Relaxed structures: amorphous Si62Y22Al16 oxynitride with 25% N

A learned potential made each cell by melting and quenching, and DFT then relaxed it at 0 K.

A cell of the glass, with its volume free (Al6N15O46Si23Y9), relaxed in r2SCAN+rVV10:
99
Lattice="10.8586 0 0 0 10.8586 0 0 0 10.8586" pbc="T T T"
N 2.297 1.743 0.026
Al 6.767 3.364 0.008
O 2.479 7.416 0.048
Al 3.683 2.992 0.178
O 8.461 3.642 0.195
O 4.864 6.476 0.401
O 7.416 6.945 0.606
O 0.372 8.683 0.568
N 2.962 4.651 0.876
N 5.408 2.747 1.109
Al 1.131 5.01 1.091
O 8.626 10.519 1.144
N 0.291 3.394 1.162
Si 1.232 1.998 1.31
Si 9.506 3.437 1.355
Y 2.629 9.347 1.351
Y 6.213 10.42 1.631
O 0.308 0.632 1.709
O 4.737 8.661 2.036
O 4.007 0.249 2.133
Si 9.568 0.543 2.114
O 9.032 2.067 2.092
O 9.208 4.618 2.505
O 1.379 6.138 2.503
Y 8.281 6.857 2.493
O 2.269 2.228 2.552
Si 5.873 2.534 2.734
O 7.116 8.752 3.144
O 6.765 1.174 3.174
O 6.878 3.772 3.154
Si 3.38 1.242 3.263
Y 3.525 5.026 3.269
Si 5.58 8.15 3.317
O 5.835 6.531 3.368
O 10.099 7.709 3.442
O 1.605 8.635 3.527
O 9.251 0.074 3.621
Si 0.757 7.115 3.633
N 4.544 2.413 3.835
Si 8.346 4.111 3.851
Al 8.08 1.197 4.425
N 2.598 0.385 4.463
O 2.159 4.023 4.524
N 8.152 5.615 4.595
O 3.332 6.755 4.566
O 4.962 8.721 4.705
Si 1.783 9.821 4.721
N 8.888 2.817 4.776
Al 6.297 5.744 4.907
O 4.975 4.614 5.002
O 0.683 6.208 4.997
Y 9.383 9.157 5.093
O 0.386 10.275 5.366
Si 4.862 3.025 5.457
Si 1.357 4.853 5.637
Si 3.818 7.902 5.576
O 8.083 0.112 5.855
O 2.534 8.94 5.895
Y 1.561 1.649 6.071
O 6.305 2.685 6.116
O 0.284 3.591 6.055
Si 9.547 3.244 6.304
Si 8.484 6.039 6.307
N 9.476 7.384 6.55
N 3.639 2.703 6.615
N 6.8 6.414 6.552
O 2.108 5.121 6.997
O 9.686 1.759 7.119
N 8.822 4.528 7.081
N 4.284 7.716 7.162
Si 8.877 0.32 7.269
O 9.788 9.836 7.454
Si 5.529 6.724 7.637
O 5.011 5.133 7.69
Y 6.821 3.945 7.862
Si 3.845 1.744 8.009
Al 3.399 4.513 7.984
Si 9.939 8.093 8.002
N 2.422 0.802 8.078
O 5.165 0.773 8.14
Y 2.668 8.928 8.214
O 7.874 0.25 8.534
N 0.653 8.02 8.754
O 6.078 7.235 9.086
Si 6.435 0.747 9.165
O 3.909 3.014 9.151
O 8.922 8.114 9.239
O 3.122 5.672 9.257
O 6.75 2.322 9.436
O 0.228 0.454 9.665
Si 1.823 0.619 9.693
O 6.444 4.857 10.005
O 2.598 10.047 10.146
Y 9.693 9.83 10.236
Si 0.804 7.481 10.389
O 6.133 10.704 10.428
Si 6.293 6.421 10.467
O 0.269 6.027 10.824
Si 3.402 5.995 10.768

A cell of the glass, with its volume free (Al6N16O47Si25Y8), relaxed in r2SCAN+rVV10:
102
Lattice="10.811 0 0 0 10.811 0 0 0 10.811" pbc="T T T"
Si 8.144 3.267 0.114
O 2.62 7.689 0.102
Si 9.851 7.155 0.337
O 10.783 8.513 0.303
N 6.826 4.344 0.372
Si 1.082 0.777 0.596
N 4.807 2.337 0.708
O 1.889 10.133 0.808
Y 0.4 3.916 0.869
Si 1.485 8.551 0.855
O 8.362 6.922 1.029
O 10.427 0.544 1.138
N 0.09 6.077 1.075
O 8.491 9.674 1.13
O 9.146 2.929 1.364
N 4.356 4.928 1.448
N 1.858 1.975 1.511
Si 5.683 3.836 1.53
Al 6.961 9.091 1.565
Si 3.495 1.901 1.836
O 6.087 10.496 2.116
Si 9.325 10.644 2.075
O 1.61 7.935 2.419
Si 0.797 6.373 2.596
O 8.379 1.022 2.694
O 3.83 0.551 2.768
Si 3.401 4.693 2.794
N 1.724 4.915 2.751
Y 7.635 5.909 2.845
Si 9.052 2.509 3.041
N 6.47 3.895 3.022
O 6.902 8.019 2.993
O 3.583 3.023 3.07
O 9.387 4.303 3.141
O 10.04 9.797 3.25
Si 5.389 0.292 3.397
O 10.483 2.007 3.658
N 10.515 6.594 3.902
Y 2.896 9.419 3.873
O 4.301 7.743 3.981
Y 1.557 2.72 4.121
O 5.832 1.588 4.238
O 3.96 5.151 4.265
Si 6.567 3.023 4.454
Si 9.936 5.107 4.472
Al 6.139 8.432 4.55
O 5.081 9.944 4.485
O 8.181 2.627 4.555
Y 9.968 8.636 4.931
Si 4.506 6.483 4.966
O 8.434 5.555 5.091
O 1.383 9.038 5.349
N 10.783 3.999 5.402
N 6.142 6.617 5.388
N 2.055 0.855 5.498
O 7.46 9.168 5.54
N 6.323 3.88 5.981
Y 9.604 1.862 6.115
O 4.084 2.649 6.149
Si 7.152 5.441 6.175
O 10.398 10.664 6.168
O 3.57 6.811 6.265
Si 1.183 10.381 6.304
Si 3.176 1.403 6.657
O 2.112 4.687 6.813
Si 0.5 4.589 6.881
Si 7.791 9.386 7.124
O 4.111 0.24 7.24
Si 5.17 3.347 7.158
O 10.728 6.053 7.24
O 9.134 8.42 7.177
Si 3.187 5.728 7.357
O 7.88 0.145 7.502
O 8.206 2.632 7.619
N 7.939 5.564 7.74
O 4.463 4.752 7.766
O 1.656 10.092 7.828
O 2.341 2.108 7.895
Al 9.343 6.846 7.889
N 10.779 3.364 7.964
Al 8.989 4.005 8.323
O 6.791 8.728 8.273
Al 7.258 1.455 8.57
N 5.491 2.496 8.644
Al 3.218 10.343 8.573
O 2.735 6.456 8.72
Si 1.224 2.649 8.912
N 4.209 8.913 9.12
Si 5.811 9.313 9.47
O 6.023 0.156 9.614
O 9.337 7.002 9.607
Si 3.655 7.449 9.691
O 3.504 0.732 9.882
O 0.739 1.453 9.921
O 1.883 3.794 9.909
Si 4.943 1.443 9.95
O 4.893 6.419 9.952
Y 7.118 6.364 10.031
O 9.194 4.199 10.054
Y 4.027 4.359 10.082
O 7.789 1.911 10.176
O 6.33 8.524 10.799

A cell of the glass, with its volume free (Al6N15O46Si23Y9), relaxed in r2SCAN+rVV10:
99
Lattice="10.6827 0 0 0 10.6827 0 0 0 10.6827" pbc="T T T"
N 7.384 1.979 0.029
Si 5.962 2.802 0.045
Y 2.394 6.347 0.023
O 4.746 6.776 0.03
Si 0.215 3.573 0.134
O 10.056 8.622 0.128
Si 4.089 0.77 0.336
O 6.09 4.447 0.368
Si 7.73 0.485 0.576
O 4.819 2.066 1
Y 5.587 8.778 1.015
Si 5.356 5.697 1.138
O 9.208 0.176 1.199
Si 2.406 9.45 1.316
Y 8.748 5.896 1.385
N 1.08 10.531 1.408
O 0.498 6.251 1.504
Si 10.27 9.691 1.492
N 3.842 10.226 1.455
O 0.624 3.041 1.57
O 6.51 6.617 1.815
O 3.963 5.177 1.851
O 6.737 10.61 1.899
N 2.472 8.014 2.282
Si 0.819 7.373 2.606
O 8.527 4.295 2.674
N 10.283 8.567 2.736
Si 6.844 0.694 3.346
O 8.365 1.263 3.391
O 6.014 2.075 3.413
Y 1.376 2.207 3.377
O 5.08 8.597 3.38
Al 3.601 4.874 3.584
Si 3.483 8.103 3.707
O 1.942 4.376 3.977
Si 8.953 4.188 4.196
O 3.888 6.571 4.213
O 1.098 7.004 4.159
O 0.048 0.586 4.262
O 10.069 2.934 4.442
N 5.055 4.321 4.513
Si 9.402 1.424 4.577
Si 6.132 3.079 4.71
Si 6.119 8.711 4.747
N 6.721 10.316 4.673
N 2.765 9.076 4.844
Y 0.55 9.205 4.802
O 2.757 1.56 4.867
N 9.691 5.537 4.889
N 6.933 7.174 4.879
Al 0.934 5.487 4.99
Al 5.43 5.999 5.129
N 7.647 3.811 5.212
Si 8.456 6.611 5.576
O 9.473 7.925 5.759
O 6.131 1.907 5.902
O 8.644 1.189 6.016
O 5.102 8.779 6.032
Si 7.078 0.397 6.271
Si 3.536 9.15 6.328
Si 2.9 1.449 6.439
O 1.854 5.657 6.514
O 4.708 6.11 6.749
O 10.434 10.043 6.663
O 7.792 9.61 6.823
Si 7.963 4.196 6.894
Si 9.245 9.016 6.958
O 3.286 10.618 6.981
O 3.976 2.488 7.108
N 8.027 5.925 7.107
O 1.581 2.004 7.291
Si 3.137 6.326 7.277
O 2.977 7.967 7.348
O 9.354 3.644 7.581
Al 5.661 2.31 7.705
O 6.625 3.835 7.744
N 6.376 0.592 7.837
Y 10.279 1.353 7.841
O 9.353 8.207 8.338
Y 6.059 6.279 8.618
O 3.342 5.581 8.727
Y 9.797 5.741 8.663
O 5.953 8.437 8.708
Y 2.848 3.22 8.862
Si 6.203 10.036 8.968
O 0.806 7.161 9.155
N 0.483 10.332 9.151
O 5.023 2.815 9.351
Si 0.687 8.75 9.606
Al 8.504 8.409 9.842
O 0.171 2.214 9.868
O 8.06 6.714 10.023
O 4.969 10.547 9.956
O 1.437 4.427 10.102
N 7.425 9.805 10.228
O 2.741 1.379 10.278
Al 1.065 0.772 10.444
O 2.108 8.645 10.538
O 9.615 4.54 10.553

A cell of the glass, with its volume free (Al6N16O47Si25Y8), relaxed in r2SCAN+rVV10:
102
Lattice="10.8816 0 0 0 10.8816 0 0 0 10.8816" pbc="T T T"
O 5.814 8.602 0.001
N 3.178 9.376 0.348
O 0.451 9.802 0.406
O 6.147 4.887 0.602
O 9.763 7.109 0.832
O 8.041 0.198 0.851
Al 6.121 3.199 0.945
Al 4.434 5.247 1.19
Y 9.429 9.452 1.232
N 2.096 2.89 1.505
Y 7.85 6.123 1.561
Si 5.925 8.322 1.623
N 9.831 3.049 1.729
Si 0.577 3.675 1.714
O 7.528 8.386 1.834
O 4.608 3.423 1.928
O 4.024 0.912 2.047
Al 3.41 10.123 2.002
N 5.451 6.79 2.114
O 7.236 2.552 2.205
O 5.095 9.547 2.295
Y 6.396 0.498 2.393
Si 3.418 2.386 2.447
O 3.253 5.695 2.576
O 0.468 4.987 2.798
Si 8.619 2.985 2.936
O 1.952 9.769 2.933
Y 1.589 7.195 3.168
O 8.114 4.57 3.293
O 10.127 9.93 3.269
Si 4.401 6.508 3.449
O 9.015 6.89 3.633
O 3.099 2.247 4.034
Si 0.741 10.054 4.011
O 9.06 2.042 4.143
N 3.505 7.755 4.116
O 7.039 10.053 4.182
O 0.791 3.144 4.419
O 5.808 1.467 4.55
Si 0.382 4.682 4.489
Si 8.589 5.612 4.521
O 5.132 5.57 4.569
O 0.613 8.581 4.81
N 0.859 0.623 4.911
O 1.349 5.869 5.025
Y 8.862 8.727 5.014
Si 1.841 2.061 5.089
O 4.553 10.124 5.155
Si 6.022 10.782 5.208
Al 9.962 1.09 5.334
N 9.791 4.759 5.318
Si 4.086 8.579 5.466
O 7.468 6.151 5.573
O 7.366 3.229 5.869
Si 5.852 6.231 5.905
O 5.514 7.834 5.868
O 9.05 10.624 5.887
Si 6.231 2.142 6.063
Al 8.942 3.596 6.484
N 2.179 2.685 6.626
N 6.54 0.534 6.699
Y 1.134 7.317 6.722
N 2.949 8.685 6.699
O 9.817 2.09 6.919
O 9.839 7.561 6.908
O 5.109 2.643 7.12
O 5.314 5.519 7.2
O 7.764 8.849 7.445
Al 8.036 10.585 7.503
Y 3.647 4.273 7.61
O 3.035 0.479 7.784
Si 3.007 9.738 7.956
Si 2.135 1.854 8.087
O 8.723 4.172 8.063
Si 8.819 7.873 8.152
O 2.178 5.935 8.252
O 9.595 10.769 8.323
Si 10.035 1.38 8.5
Y 5.194 1.086 8.756
O 0.72 1.49 8.76
O 7.961 6.604 8.815
O 1.744 9.382 8.919
O 4.447 9.7 8.858
O 7.239 0.161 9.116
Si 8.846 5.285 9.135
N 2.968 2.696 9.325
O 10.368 5.888 9.255
O 9.732 8.338 9.471
O 3.896 7.29 9.677
Si 2.574 6.333 9.797
N 9.171 1.994 9.901
Si 4.372 8.732 10.195
Si 10.552 7.132 10.295
Si 7.694 1.085 10.375
N 1.342 7.348 10.536
Si 1.644 9.082 10.545
O 8.684 4.587 10.647
N 6.208 1.854 10.675
Si 2.233 3.519 10.658
N 3.129 5.013 10.712
N 0.496 3.858 10.826
Si 9.759 3.278 10.877

A cell of the glass, with its volume free (Al7N15O46Si23Y8), relaxed in r2SCAN+rVV10:
99
Lattice="10.9812 0 0 0 10.9812 0 0 0 10.9812" pbc="T T T"
Y 3.96 7.017 0.037
O 10.714 9.316 0.004
N 6.541 2.913 0.311
N 0.448 1.093 0.364
O 3.894 9.175 0.352
Si 6.926 6.973 0.51
N 8.058 10.727 0.514
O 1.183 4.113 0.622
Si 7.698 4.136 0.699
N 9.303 3.374 0.825
O 3.751 4.622 0.78
Y 10.335 7.433 0.817
O 1.78 6.688 0.88
O 5.424 0.389 1.204
O 3.037 0.583 1.349
Y 4.477 2.435 1.285
O 5.598 6.608 1.414
N 8.1 7.635 1.433
Si 4.184 10.315 1.438
Si 1.454 0.778 1.672
Si 1.308 5.406 1.728
Al 8.276 9.376 1.768
Y 7.357 1.16 2.002
Si 9.447 4.268 2.318
N 10.66 5.549 2.306
N 7.766 4.619 2.365
O 9.874 9.101 2.532
O 1.127 10.397 2.484
O 1.244 2.038 2.694
O 4.151 9.777 2.933
N 1.994 5.029 3.246
O 9.968 0.77 3.268
O 5.406 2.186 3.318
O 7.583 10.108 3.297
Si 10.711 10.21 3.269
Y 6.472 6.141 3.475
O 4.003 6.918 3.6
N 10.226 3.55 3.698
Si 10.952 2.025 3.755
Si 0.323 4.954 3.952
O 4.693 4.544 4.119
Si 3.352 5.56 4.146
Al 4.307 8.575 4.115
O 6.049 8.318 4.33
Si 4.727 2.915 4.579
Si 7.224 9.357 4.742
O 3.136 2.572 4.791
O 0.039 9.894 4.812
O 0.184 6.303 4.878
N 0.64 1.56 5.283
O 7.39 5.886 5.448
O 1.008 4.11 5.477
O 3.581 9.01 5.609
Si 1.833 2.696 5.789
O 3.034 5.718 5.768
O 7.001 10.643 5.778
N 8.212 8.47 5.885
Si 0.113 0.075 5.953
O 5.404 2.741 6.043
Al 1.308 5.791 6.071
Si 8.096 6.871 6.47
O 9.668 0.123 6.665
Al 8.404 9.972 6.928
O 1.283 10.559 6.976
Si 3.935 9.218 7.144
O 9.5 6.428 7.161
Y 5.989 0.895 7.311
N 2.312 2.913 7.394
O 4.094 10.822 7.541
O 5.252 8.475 7.615
Y 4.392 4.109 7.701
O 0.833 5.741 7.75
O 7.235 6.746 8.05
O 0.094 8.335 8.005
O 2.694 8.625 8.073
Si 1.284 9.407 8.129
Si 10.582 6.78 8.297
Al 1.225 4.068 8.391
O 6.889 3.951 8.62
N 7.596 9.896 8.576
Al 6.574 8.397 8.69
Y 2.851 1.208 8.839
N 4.923 2.247 8.879
Si 6.703 5.519 9.132
O 5.078 5.694 9.113
O 7.409 1.389 9.189
O 0.118 3.178 9.287
O 2.583 4.762 9.347
O 9.751 0.289 9.448
O 1.324 10.446 9.404
Si 6.398 2.633 9.613
O 10.287 6.522 9.812
Si 8.174 10.958 9.822
O 6.202 7.843 10.288
Si 10.961 10.756 10.397
O 2.868 2.454 10.646
N 7.44 5.53 10.657
Si 2.64 4.029 10.776
Al 10.807 2.816 10.932

A cell of the glass, with its volume free (Al6N15O46Si23Y9), relaxed in r2SCAN+rVV10:
99
Lattice="10.8469 0 0 0 10.8469 0 0 0 10.8469" pbc="T T T"
O 0.102 0.195 0.189
N 8.979 2.164 0.298
N 8.4 8.237 0.29
Al 1.912 0.616 0.389
N 5.479 7.342 0.532
O 2.205 2.347 0.617
O 6.758 4.103 0.747
O 4.908 9.983 0.715
N 5.079 2.064 0.804
Si 3.602 2.981 0.994
Si 9.88 7.938 1.001
Y 7.46 6.299 1.165
O 2.645 6.002 1.33
Si 5.104 8.631 1.545
O 9.678 6.561 1.84
Y 0.501 5.187 1.853
Si 0.065 10.601 1.875
Si 9.355 2.185 1.964
O 10.425 9.065 2.06
N 1.731 10.832 2.101
O 3.519 8.343 2.338
Al 6.096 1.958 2.387
O 10.292 3.402 2.474
O 3.816 3.567 2.48
O 6.712 0.385 2.597
O 7.865 2.684 2.583
N 10.017 0.859 2.722
Si 2.84 6.86 2.669
O 5.89 8.861 2.985
Al 2.906 9.952 3.109
O 7.208 6.119 3.235
O 1.327 6.988 3.218
O 4.287 0.068 3.524
O 1.603 4.079 3.61
Si 5.856 10.379 3.684
Si 3.186 4.316 3.8
O 3.673 5.918 3.754
Y 0.73 2.037 4.016
O 5.996 2.742 4.049
Si 7.616 2.913 4.214
O 2.12 9.273 4.535
O 8.366 4.253 4.704
Si 7.88 5.921 4.656
O 8.319 1.745 5.045
O 9.356 6.544 5.013
Y 0.371 7.704 4.978
O 3.732 3.757 5.175
N 6.147 0.042 5.273
O 2.259 0.904 5.252
Y 4.554 1.732 5.824
Si 2.008 10.249 5.849
O 6.907 5.968 5.908
Si 7.568 0.566 5.956
O 0.077 2.468 6.108
O 0.893 5.839 6.11
Y 4.837 5.734 6.245
O 0.474 9.809 6.305
O 8.663 10.339 6.346
O 2.814 7.442 6.351
Y 9.971 4.593 6.462
O 5.192 7.943 6.488
O 5.517 3.488 6.994
Si 1.939 6.373 7.244
N 3.086 9.977 7.159
O 7.206 1.502 7.304
Si 3.909 8.4 7.312
Al 9.976 10.152 7.407
O 7.992 4.165 7.645
Si 0.407 2.16 7.696
Si 6.828 3.02 7.774
O 3.048 5.349 7.849
O 1.911 1.524 7.886
Si 3.031 0.402 8.348
O 10.29 0.879 8.33
O 4.526 1.047 8.275
N 10.761 3.54 8.436
N 9.814 6.128 8.437
N 1.337 7.309 8.475
Al 8.056 5.623 8.722
N 9.602 8.902 8.679
Si 10.637 7.554 9.017
N 4.14 7.903 8.952
O 6.547 6.329 9.168
O 6.631 8.96 9.289
N 6.699 2.866 9.503
Si 10.403 4.782 9.482
Si 5.638 7.638 9.671
Si 8.249 9.119 9.733
O 2.759 10.841 9.878
O 8.129 10.771 9.903
Y 5.77 0.248 9.985
Al 9.619 0.847 10.038
Y 2.774 6.284 9.958
N 8.832 4.807 10.285
O 0.774 5.048 10.511
Si 8.017 3.416 10.602
O 4.118 4.117 10.638
Si 5.589 3.387 10.669
O 0.146 7.699 10.672
